Relaxed structures: P21/m Pt6Si5(001) on P-421m AgYTe2(100)

6 cells of Pt6Si5(001) on 4 of AgYTe2(100), with [010] along [010]; the film is strained by +1.2% and +0.1% in the plane and −0.3% along its normal. The learned potential PET-MAD placed the film on the substrate, for up to three pairs of terminations. DFT then relaxed up to 6 Å on each side of the interface, with the rest of the substrate held and the rest of the film rigid, and the same atoms of each slab alone.

The interface (28 Ag, 72 Pt, 60 Si, 56 Te and 28 Y atoms), relaxed in r2SCAN+rVV10:
244
Lattice="0 7.1244 0 -18.5349 0 0 0 0 53.76" pbc="T T F"
Te -15.013 2.335 7.264
Te -10.379 2.335 7.264
Te -5.745 2.335 7.264
Te -1.112 2.335 7.264
Y -17.342 3.375 8.856
Y -12.708 3.375 8.856
Y -8.074 3.375 8.856
Y -3.44 3.375 8.856
Ag -14.733 0.658 9.384
Ag -10.1 0.658 9.384
Ag -5.466 0.658 9.384
Ag -0.832 0.658 9.384
Te -15.023 5.102 10.198
Te -10.389 5.102 10.198
Te -5.755 5.102 10.198
Te -1.122 5.102 10.198
Te -17.239 1.523 11.157
Te -12.605 1.523 11.157
Te -7.971 1.523 11.157
Te -3.337 1.523 11.157
Ag -13.945 3.663 12.515
Ag -9.312 3.663 12.515
Ag -4.678 3.663 12.515
Ag -0.044 3.663 12.515
Y -14.875 7.074 12.514
Y -10.242 7.074 12.514
Y -5.608 7.074 12.514
Y -0.974 7.074 12.514
Te -17.211 5.682 13.942
Te -12.577 5.682 13.942
Te -7.944 5.682 13.942
Te -3.31 5.682 13.942
Te -15.225 2.12 14.62
Te -10.591 2.12 14.62
Te -5.958 2.12 14.62
Te -1.324 2.12 14.62
Ag -13.901 0 16.062
Ag -9.267 0 16.062
Ag -4.634 0 16.062
Ag 0 0 16.062
Y -17.598 3.562 16.062
Y -12.964 3.562 16.062
Y -8.33 3.562 16.062
Y -3.696 3.562 16.062
Te -15.225 5.004 17.504
Te -10.591 5.004 17.504
Te -5.958 5.004 17.504
Te -1.324 5.004 17.504
Te -17.211 1.442 18.182
Te -12.577 1.442 18.182
Te -7.944 1.442 18.182
Te -3.31 1.442 18.182
Y -14.838 0 19.624
Y -10.205 0 19.624
Y -5.571 0 19.624
Y -0.937 0 19.624
Ag -13.901 3.562 19.624
Ag -9.267 3.562 19.624
Ag -4.634 3.562 19.624
Ag 0 3.562 19.624
Te -17.211 5.682 21.066
Te -12.577 5.682 21.066
Te -7.944 5.682 21.066
Te -3.31 5.682 21.066
Te -15.225 2.12 21.745
Te -10.591 2.12 21.745
Te -5.958 2.12 21.745
Te -1.324 2.12 21.745
Ag -13.901 0 23.187
Ag -9.267 0 23.187
Ag -4.634 0 23.187
Ag 0 0 23.187
Y -17.598 3.562 23.187
Y -12.964 3.562 23.187
Y -8.33 3.562 23.187
Y -3.696 3.562 23.187
Te -15.225 5.004 24.629
Te -10.591 5.004 24.629
Te -5.958 5.004 24.629
Te -1.324 5.004 24.629
Te -17.211 1.442 25.307
Te -12.577 1.442 25.307
Te -7.944 1.442 25.307
Te -3.31 1.442 25.307
Ag -9.204 3.554 26.643
Ag -4.498 3.609 26.576
Y -5.623 7.087 26.721
Y -14.847 0.025 26.787
Y -0.979 0.09 26.755
Ag -13.952 3.511 26.832
Ag -18.497 3.566 26.761
Y -10.215 7.047 26.778
Te -3.329 5.673 28.012
Te -7.929 5.574 28.069
Te -17.263 5.76 28.12
Te -12.636 5.669 28.313
Te -10.472 2.141 28.842
Te -5.545 2.131 28.87
Te -15.151 2.042 29.071
Te -1.064 2.278 29.084
Y -7.912 3.359 30.295
Y -3.459 3.801 30.393
Y -12.767 3.449 30.484
Ag -13.464 0.319 30.638
Y -18.129 4.414 30.604
Te -5.996 5.602 31.017
Ag -9.493 0.943 31.067
Te -10.176 5.083 31.127
Te -1.955 6.483 31.064
Te -15.312 5.021 31.168
Ag -17.408 1.361 31.274
Ag -5.224 1.258 31.472
Pt -15.941 3.115 33.03
Pt -9.735 3.114 32.99
Pt -3.533 3.012 33.132
Pt -15.944 6.727 33.087
Pt -13.605 1.333 33.244
Pt -1.276 4.819 33.248
Pt -9.765 6.634 33.242
Pt -3.587 6.651 33.157
Pt -1.24 1.288 33.305
Pt -7.517 1.407 33.291
Pt -13.614 4.817 33.346
Pt -7.406 4.862 33.312
Si -18.271 3.065 33.371
Si -12.075 3.064 33.415
Si -5.88 3.054 33.368
Si -18.268 6.61 33.406
Si -12.153 6.646 33.37
Si -6.008 6.754 33.506
Si -9.432 1.348 34.722
Si -15.556 1.364 34.672
Si -9.392 4.82 34.729
Si -3.231 4.809 34.699
Si -15.596 4.891 34.715
Si -3.219 1.279 34.753
Si -0.403 1.314 35.54
Si -12.92 1.308 35.584
Si -6.676 1.346 35.579
Pt -17.168 3.113 35.555
Pt -10.963 3.093 35.553
Pt -4.828 3.088 35.601
Si -12.828 4.886 35.594
Si -6.724 4.865 35.625
Si -0.535 4.864 35.576
Pt -4.817 6.607 35.586
Pt -17.157 6.658 35.575
Pt -11.042 6.677 35.606
Pt -15.471 1.327 37.091
Pt -9.312 1.317 37.112
Pt -3.135 1.292 37.114
Pt -15.495 4.867 37.118
Pt -9.293 4.876 37.115
Pt -3.106 4.86 37.103
Pt -0.828 3.049 37.179
Pt -13.158 3.101 37.19
Pt -7.022 3.085 37.211
Pt -13.216 6.649 37.206
Pt -7.012 6.687 37.186
Pt -0.833 6.678 37.169
Si -16.93 3.087 38.028
Si -10.752 3.087 38.028
Si -4.574 3.087 38.028
Si -16.93 6.649 38.028
Si -10.752 6.649 38.028
Si -4.574 6.649 38.028
Si -13.827 1.321 38.882
Si -7.649 1.321 38.882
Si -1.47 1.321 38.882
Si -13.827 4.883 38.882
Si -7.649 4.883 38.882
Si -1.47 4.883 38.882
Pt -16.151 1.284 39.839
Pt -9.973 1.284 39.839
Pt -3.795 1.284 39.839
Pt -16.151 4.846 39.839
Pt -9.973 4.846 39.839
Pt -3.795 4.846 39.839
Pt -12.438 3.115 39.904
Pt -6.26 3.115 39.904
Pt -0.082 3.115 39.904
Pt -12.438 6.677 39.904
Pt -6.26 6.677 39.904
Pt -0.082 6.677 39.904
Si -14.77 3.08 40.858
Si -8.592 3.08 40.858
Si -2.414 3.08 40.858
Si -14.77 6.642 40.858
Si -8.592 6.642 40.858
Si -2.414 6.642 40.858
Si -17.849 1.314 41.712
Si -11.671 1.314 41.712
Si -5.493 1.314 41.712
Si -17.849 4.876 41.712
Si -11.671 4.876 41.712
Si -5.493 4.876 41.712
Pt -15.402 1.316 42.557
Pt -9.223 1.316 42.557
Pt -3.045 1.316 42.557
Pt -13.125 3.093 42.633
Pt -6.947 3.093 42.633
Pt -0.769 3.093 42.633
Pt -15.402 4.879 42.557
Pt -9.223 4.879 42.557
Pt -3.045 4.879 42.557
Pt -13.125 6.655 42.633
Pt -6.947 6.655 42.633
Pt -0.769 6.655 42.633
Pt -17.592 1.308 44.133
Pt -11.413 1.308 44.133
Pt -5.235 1.308 44.133
Pt -17.592 4.871 44.133
Pt -11.413 4.871 44.133
Pt -5.235 4.871 44.133
Si -15.835 3.09 44.204
Si -9.657 3.09 44.204
Si -3.479 3.09 44.204
Si -15.835 6.652 44.204
Si -9.657 6.652 44.204
Si -3.479 6.652 44.204
Si -13.039 3.093 45.056
Si -6.86 3.093 45.056
Si -0.682 3.093 45.056
Si -13.039 6.655 45.056
Si -6.86 6.655 45.056
Si -0.682 6.655 45.056
Pt -15.061 3.088 46.417
Pt -8.883 3.088 46.417
Pt -2.705 3.088 46.417
Pt -15.061 6.65 46.417
Pt -8.883 6.65 46.417
Pt -2.705 6.65 46.417
Si -16.603 1.308 46.456
Si -10.425 1.308 46.456
Si -4.246 1.308 46.456
Si -16.603 4.87 46.456
Si -10.425 4.87 46.456
Si -4.246 4.87 46.456
Pt -12.791 1.312 46.565
Pt -6.613 1.312 46.565
Pt -0.434 1.312 46.565
Pt -12.791 4.874 46.565
Pt -6.613 4.874 46.565
Pt -0.434 4.874 46.565

The strained slab of P21/m Pt6Si5(001) alone (72 Pt and 60 Si atoms), relaxed in r2SCAN+rVV10:
132
Lattice="0 7.1244 0 -18.5349 0 0 0 0 26.88" pbc="T T F"
Pt -15.768 3.139 6.794
Pt -9.605 3.14 6.795
Pt -3.423 3.136 6.789
Pt -15.781 6.633 6.791
Pt -9.592 6.635 6.793
Pt -3.411 6.636 6.793
Pt -13.506 1.313 6.915
Pt -7.324 1.319 6.912
Pt -1.149 1.331 6.911
Si -18.146 3.106 6.86
Si -11.989 3.107 6.875
Si -5.802 3.107 6.861
Pt -13.513 4.897 6.9
Pt -7.332 4.892 6.897
Pt -1.155 4.879 6.896
Si -18.161 6.666 6.862
Si -11.967 6.666 6.859
Si -5.789 6.665 6.858
Si -15.539 1.321 8.257
Si -9.355 1.326 8.258
Si -3.182 1.327 8.258
Si -15.523 4.889 8.312
Si -9.34 4.887 8.31
Si -3.167 4.884 8.309
Si -12.651 4.891 9.1
Si -6.48 4.888 9.102
Si -0.299 4.889 9.1
Si -12.812 1.326 9.187
Si -6.628 1.327 9.182
Si -0.456 1.327 9.184
Pt -17.168 3.059 9.195
Pt -10.995 3.056 9.196
Pt -4.814 3.061 9.196
Pt -17.172 6.722 9.196
Pt -10.991 6.72 9.195
Pt -4.812 6.716 9.195
Pt -15.436 1.324 10.676
Pt -9.26 1.324 10.676
Pt -3.08 1.324 10.676
Pt -15.491 4.886 10.684
Pt -9.311 4.885 10.683
Pt -3.133 4.885 10.683
Pt -13.201 3.161 10.764
Pt -7.023 3.155 10.764
Pt -0.842 3.158 10.764
Pt -13.199 6.615 10.764
Pt -7.022 6.618 10.762
Pt -0.845 6.615 10.763
Si -16.918 3.101 11.604
Si -10.74 3.101 11.604
Si -4.561 3.101 11.604
Si -16.918 6.663 11.604
Si -10.74 6.663 11.604
Si -4.561 6.663 11.604
Si -13.815 1.335 12.458
Si -7.636 1.335 12.458
Si -1.458 1.335 12.458
Si -13.815 4.897 12.458
Si -7.636 4.897 12.458
Si -1.458 4.897 12.458
Pt -16.139 1.298 13.416
Pt -9.961 1.298 13.416
Pt -3.782 1.298 13.416
Pt -16.139 4.86 13.416
Pt -9.961 4.86 13.416
Pt -3.782 4.86 13.416
Pt -12.426 3.129 13.481
Pt -6.248 3.129 13.481
Pt -0.069 3.129 13.481
Pt -12.426 6.691 13.481
Pt -6.248 6.691 13.481
Pt -0.069 6.691 13.481
Si -14.758 3.094 14.435
Si -8.58 3.094 14.435
Si -2.401 3.094 14.435
Si -14.758 6.656 14.435
Si -8.58 6.656 14.435
Si -2.401 6.656 14.435
Si -17.837 1.328 15.289
Si -11.659 1.328 15.289
Si -5.48 1.328 15.289
Si -17.837 4.89 15.289
Si -11.659 4.89 15.289
Si -5.48 4.89 15.289
Pt -15.389 1.33 16.134
Pt -9.211 1.33 16.134
Pt -3.033 1.33 16.134
Pt -15.389 4.892 16.134
Pt -9.211 4.892 16.134
Pt -3.033 4.892 16.134
Pt -13.113 3.107 16.21
Pt -6.935 3.107 16.21
Pt -0.756 3.107 16.21
Pt -13.113 6.669 16.21
Pt -6.935 6.669 16.21
Pt -0.756 6.669 16.21
Pt -17.579 1.322 17.709
Pt -11.401 1.322 17.709
Pt -5.223 1.322 17.709
Pt -17.579 4.885 17.709
Pt -11.401 4.885 17.709
Pt -5.223 4.885 17.709
Si -15.823 3.104 17.781
Si -9.645 3.104 17.781
Si -3.466 3.104 17.781
Si -15.823 6.666 17.781
Si -9.645 6.666 17.781
Si -3.466 6.666 17.781
Si -13.026 3.107 18.632
Si -6.848 3.107 18.632
Si -0.67 3.107 18.632
Si -13.026 6.669 18.632
Si -6.848 6.669 18.632
Si -0.67 6.669 18.632
Si -16.591 1.322 20.033
Si -10.412 1.322 20.033
Si -4.234 1.322 20.033
Pt -15.049 3.102 19.994
Pt -8.871 3.102 19.994
Pt -2.692 3.102 19.994
Si -16.591 4.884 20.033
Si -10.412 4.884 20.033
Si -4.234 4.884 20.033
Pt -15.049 6.664 19.994
Pt -8.871 6.664 19.994
Pt -2.692 6.664 19.994
Pt -12.779 1.326 20.142
Pt -6.6 1.326 20.142
Pt -0.422 1.326 20.142
Pt -12.779 4.888 20.142
Pt -6.6 4.888 20.142
Pt -0.422 4.888 20.142

The interface (28 Ag, 72 Pt, 60 Si, 56 Te and 28 Y atoms), relaxed in r2SCAN+rVV10:
244
Lattice="0 7.1244 0 -18.5349 0 0 0 0 53.76" pbc="T T F"
Te -15.013 2.335 7.109
Te -10.379 2.335 7.109
Te -5.745 2.335 7.109
Te -1.112 2.335 7.109
Y -17.342 3.375 8.701
Y -12.708 3.375 8.701
Y -8.074 3.375 8.701
Y -3.44 3.375 8.701
Ag -14.733 0.658 9.228
Ag -10.1 0.658 9.228
Ag -5.466 0.658 9.228
Ag -0.832 0.658 9.228
Te -15.023 5.102 10.043
Te -10.389 5.102 10.043
Te -5.755 5.102 10.043
Te -1.122 5.102 10.043
Te -17.239 1.523 11.002
Te -12.605 1.523 11.002
Te -7.971 1.523 11.002
Te -3.337 1.523 11.002
Ag -13.945 3.663 12.36
Ag -9.312 3.663 12.36
Ag -4.678 3.663 12.36
Ag -0.044 3.663 12.36
Y -14.875 7.074 12.358
Y -10.242 7.074 12.358
Y -5.608 7.074 12.358
Y -0.974 7.074 12.358
Te -17.211 5.682 13.787
Te -12.577 5.682 13.787
Te -7.944 5.682 13.787
Te -3.31 5.682 13.787
Te -15.225 2.12 14.465
Te -10.591 2.12 14.465
Te -5.958 2.12 14.465
Te -1.324 2.12 14.465
Ag -13.901 0 15.907
Ag -9.267 0 15.907
Ag -4.634 0 15.907
Ag 0 0 15.907
Y -17.598 3.562 15.907
Y -12.964 3.562 15.907
Y -8.33 3.562 15.907
Y -3.696 3.562 15.907
Te -15.225 5.004 17.349
Te -10.591 5.004 17.349
Te -5.958 5.004 17.349
Te -1.324 5.004 17.349
Te -17.211 1.442 18.027
Te -12.577 1.442 18.027
Te -7.944 1.442 18.027
Te -3.31 1.442 18.027
Y -14.838 0 19.469
Y -10.205 0 19.469
Y -5.571 0 19.469
Y -0.937 0 19.469
Ag -13.901 3.562 19.469
Ag -9.267 3.562 19.469
Ag -4.634 3.562 19.469
Ag 0 3.562 19.469
Te -17.211 5.682 20.911
Te -12.577 5.682 20.911
Te -7.944 5.682 20.911
Te -3.31 5.682 20.911
Te -15.225 2.12 21.589
Te -10.591 2.12 21.589
Te -5.958 2.12 21.589
Te -1.324 2.12 21.589
Ag -13.901 0 23.031
Ag -9.267 0 23.031
Ag -4.634 0 23.031
Ag 0 0 23.031
Y -17.598 3.562 23.031
Y -12.964 3.562 23.031
Y -8.33 3.562 23.031
Y -3.696 3.562 23.031
Te -15.225 5.004 24.473
Te -10.591 5.004 24.473
Te -5.958 5.004 24.473
Te -1.324 5.004 24.473
Te -17.211 1.442 25.151
Te -12.577 1.442 25.151
Te -7.944 1.442 25.151
Te -3.31 1.442 25.151
Ag -4.656 3.541 26.525
Ag -0.005 3.492 26.465
Ag -13.872 3.551 26.529
Y -5.568 0.017 26.584
Y -10.243 0.067 26.587
Ag -9.257 3.559 26.614
Y -14.914 7.087 26.619
Y -0.916 7.037 26.68
Te -12.551 5.681 27.824
Te -17.255 5.434 27.972
Te -7.953 5.755 27.963
Te -3.376 5.633 28.138
Te -5.892 2.191 28.716
Te -14.844 2.097 28.788
Te -0.932 2.048 28.897
Te -10.445 2.142 28.951
Y -8.045 3.776 30.193
Y -3.6 3.391 30.312
Y -13.011 4 30.27
Ag -2.632 0.261 30.357
Ag -8.629 0.544 30.405
Te -15.296 6.104 30.602
Ag -18.109 0.403 30.833
Ag -12.633 0.993 30.796
Y -16.841 3.276 30.751
Te -10.571 5.564 30.832
Te -0.876 4.889 30.957
Te -5.767 6.623 31.194
Pt -5.309 4.306 32.299
Si -3.031 1.351 32.818
Pt -13.842 3.044 32.754
Si -9.204 1.429 32.906
Pt -7.683 3.196 32.919
Pt -1.645 3.22 32.864
Pt -13.905 6.739 32.855
Pt -7.711 6.726 32.916
Pt -1.53 6.655 32.874
Si -15.451 1.406 32.97
Si -15.336 4.832 32.995
Si -9.231 4.923 33.031
Pt -5.325 1.484 33.193
Si -3.256 4.976 33.157
Pt -11.497 1.474 33.337
Pt -17.728 1.593 33.284
Pt -17.675 4.76 33.343
Pt -11.607 4.814 33.261
Pt -3.689 3.165 34.823
Pt -16.024 6.696 34.815
Si -12.158 6.703 34.814
Pt -9.806 6.696 34.801
Pt -3.644 6.785 34.794
Pt -15.972 3.128 34.923
Pt -9.781 3.186 34.859
Si -18.344 6.738 34.891
Si -12.175 3.131 35.036
Si -6.021 3.164 35.022
Si -5.973 6.801 35.011
Pt -13.724 1.316 35.144
Pt -1.328 1.408 35.095
Si -18.343 3.206 35.133
Pt -13.701 4.921 35.142
Pt -7.559 1.389 35.179
Pt -7.479 5 35.151
Pt -1.377 4.979 35.182
Si -15.626 1.353 36.544
Si -9.476 1.368 36.541
Si -15.614 4.945 36.539
Si -3.317 4.947 36.522
Si -9.448 4.95 36.534
Si -3.219 1.413 36.558
Pt -17.22 3.168 37.349
Pt -11.03 3.155 37.321
Pt -4.846 3.158 37.327
Pt -17.209 6.728 37.313
Pt -11.021 6.72 37.309
Pt -4.819 6.738 37.317
Si -12.872 1.364 37.352
Si -6.702 1.374 37.375
Si -0.519 1.37 37.353
Si -12.876 4.937 37.365
Si -6.7 4.942 37.388
Si -0.528 4.951 37.385
Pt -15.51 1.376 38.905
Pt -9.332 1.376 38.905
Pt -3.153 1.376 38.905
Pt -15.51 4.938 38.905
Pt -9.332 4.938 38.905
Pt -3.153 4.938 38.905
Pt -13.179 3.15 38.992
Pt -7.001 3.15 38.992
Pt -0.823 3.15 38.992
Pt -13.179 6.712 38.992
Pt -7.001 6.712 38.992
Pt -0.823 6.712 38.992
Si -16.966 3.162 39.812
Si -10.787 3.162 39.812
Si -4.609 3.162 39.812
Si -16.966 6.725 39.812
Si -10.787 6.725 39.812
Si -4.609 6.725 39.812
Si -13.863 1.397 40.666
Si -7.684 1.397 40.666
Si -1.506 1.397 40.666
Si -13.863 4.959 40.666
Si -7.684 4.959 40.666
Si -1.506 4.959 40.666
Pt -16.187 1.36 41.623
Pt -10.008 1.36 41.623
Pt -3.83 1.36 41.623
Pt -16.187 4.922 41.623
Pt -10.008 4.922 41.623
Pt -3.83 4.922 41.623
Pt -12.474 3.19 41.688
Pt -6.296 3.19 41.688
Pt -0.117 3.19 41.688
Pt -12.474 6.752 41.688
Pt -6.296 6.752 41.688
Pt -0.117 6.752 41.688
Si -14.84 3.148 42.67
Si -8.661 3.148 42.67
Si -2.483 3.148 42.67
Si -14.84 6.71 42.67
Si -8.661 6.71 42.67
Si -2.483 6.71 42.67
Si -17.867 1.375 43.556
Si -11.689 1.375 43.556
Si -5.51 1.375 43.556
Si -17.867 4.937 43.556
Si -11.689 4.937 43.556
Si -5.51 4.937 43.556
Pt -13.153 3.154 44.325
Pt -6.974 3.154 44.325
Pt -0.796 3.154 44.325
Pt -13.153 6.716 44.325
Pt -6.974 6.716 44.325
Pt -0.796 6.716 44.325
Pt -15.558 1.381 44.395
Pt -9.38 1.381 44.395
Pt -3.202 1.381 44.395
Pt -15.558 4.943 44.395
Pt -9.38 4.943 44.395
Pt -3.202 4.943 44.395
Pt -17.752 1.37 46.097
Pt -11.574 1.37 46.097
Pt -5.396 1.37 46.097
Si -15.757 3.155 46.096
Si -9.579 3.155 46.096
Si -3.401 3.155 46.096
Pt -17.752 4.933 46.097
Pt -11.574 4.933 46.097
Pt -5.396 4.933 46.097
Si -15.757 6.717 46.096
Si -9.579 6.717 46.096
Si -3.401 6.717 46.096
Si -13.198 3.146 46.692
Si -7.02 3.146 46.692
Si -0.841 3.146 46.692
Si -13.198 6.709 46.692
Si -7.02 6.709 46.692
Si -0.841 6.709 46.692

The strained slab of P21/m Pt6Si5(001) alone (72 Pt and 60 Si atoms), relaxed in r2SCAN+rVV10:
132
Lattice="0 7.1244 0 -18.5349 0 0 0 0 26.88" pbc="T T F"
Si -15.325 1.369 6.514
Si -9.146 1.369 6.514
Si -2.968 1.369 6.514
Si -15.325 4.931 6.514
Si -9.146 4.931 6.514
Si -2.968 4.931 6.514
Pt -13.805 3.15 6.595
Pt -7.627 3.15 6.595
Pt -1.448 3.15 6.595
Pt -13.805 6.712 6.595
Pt -7.627 6.712 6.595
Pt -1.448 6.712 6.595
Pt -17.631 1.369 7.006
Pt -11.453 1.369 7.006
Pt -5.275 1.369 7.006
Pt -17.631 4.931 7.006
Pt -11.453 4.931 7.006
Pt -5.275 4.931 7.006
Pt -15.894 3.151 8.498
Pt -9.716 3.151 8.498
Pt -3.538 3.151 8.498
Pt -15.894 6.713 8.498
Pt -9.716 6.713 8.498
Pt -3.538 6.713 8.498
Si -18.247 3.15 8.581
Si -12.069 3.15 8.581
Si -5.89 3.15 8.581
Si -18.247 6.713 8.581
Si -12.069 6.713 8.581
Si -5.89 6.713 8.581
Pt -13.627 1.369 8.827
Pt -7.449 1.369 8.827
Pt -1.27 1.369 8.827
Pt -13.627 4.932 8.827
Pt -7.449 4.932 8.827
Pt -1.27 4.932 8.827
Si -15.57 1.371 10.186
Si -9.391 1.371 10.186
Si -3.213 1.371 10.186
Si -15.57 4.933 10.186
Si -9.391 4.933 10.186
Si -3.213 4.933 10.186
Si -12.827 1.37 11.035
Si -6.649 1.37 11.035
Si -0.471 1.37 11.035
Pt -17.154 3.155 10.966
Pt -10.976 3.155 10.966
Pt -4.798 3.155 10.966
Si -12.827 4.932 11.035
Si -6.649 4.932 11.035
Si -0.471 4.932 11.035
Pt -17.154 6.718 10.966
Pt -10.976 6.718 10.966
Pt -4.798 6.718 10.966
Pt -15.455 1.37 12.56
Pt -9.277 1.37 12.56
Pt -3.099 1.37 12.56
Pt -13.125 3.145 12.647
Pt -6.947 3.145 12.647
Pt -0.768 3.145 12.647
Pt -15.455 4.932 12.56
Pt -9.277 4.932 12.56
Pt -3.099 4.932 12.56
Pt -13.125 6.707 12.647
Pt -6.947 6.707 12.647
Pt -0.768 6.707 12.647
Si -16.911 3.157 13.467
Si -10.733 3.157 13.467
Si -4.555 3.157 13.467
Si -16.911 6.719 13.467
Si -10.733 6.719 13.467
Si -4.555 6.719 13.467
Si -13.808 1.391 14.321
Si -7.63 1.391 14.321
Si -1.452 1.391 14.321
Si -13.808 4.953 14.321
Si -7.63 4.953 14.321
Si -1.452 4.953 14.321
Pt -16.132 1.354 15.278
Pt -9.954 1.354 15.278
Pt -3.776 1.354 15.278
Pt -12.419 3.185 15.343
Pt -6.241 3.185 15.343
Pt -0.063 3.185 15.343
Pt -16.132 4.916 15.278
Pt -9.954 4.916 15.278
Pt -3.776 4.916 15.278
Pt -12.419 6.747 15.343
Pt -6.241 6.747 15.343
Pt -0.063 6.747 15.343
Si -14.785 3.142 16.326
Si -8.607 3.142 16.326
Si -2.429 3.142 16.326
Si -14.785 6.705 16.326
Si -8.607 6.705 16.326
Si -2.429 6.705 16.326
Si -17.812 1.369 17.212
Si -11.634 1.369 17.212
Si -5.456 1.369 17.212
Si -17.812 4.931 17.212
Si -11.634 4.931 17.212
Si -5.456 4.931 17.212
Pt -15.504 1.375 18.05
Pt -9.325 1.375 18.05
Pt -3.147 1.375 18.05
Pt -13.098 3.148 17.98
Pt -6.92 3.148 17.98
Pt -0.742 3.148 17.98
Pt -15.504 4.937 18.05
Pt -9.325 4.937 18.05
Pt -3.147 4.937 18.05
Pt -13.098 6.71 17.98
Pt -6.92 6.71 17.98
Pt -0.742 6.71 17.98
Pt -17.698 1.365 19.752
Pt -11.519 1.365 19.752
Pt -5.341 1.365 19.752
Si -15.703 3.149 19.751
Si -9.524 3.149 19.751
Si -3.346 3.149 19.751
Pt -17.698 4.927 19.752
Pt -11.519 4.927 19.752
Pt -5.341 4.927 19.752
Si -15.703 6.712 19.751
Si -9.524 6.712 19.751
Si -3.346 6.712 19.751
Si -13.144 3.141 20.347
Si -6.965 3.141 20.347
Si -0.787 3.141 20.347
Si -13.144 6.703 20.347
Si -6.965 6.703 20.347
Si -0.787 6.703 20.347
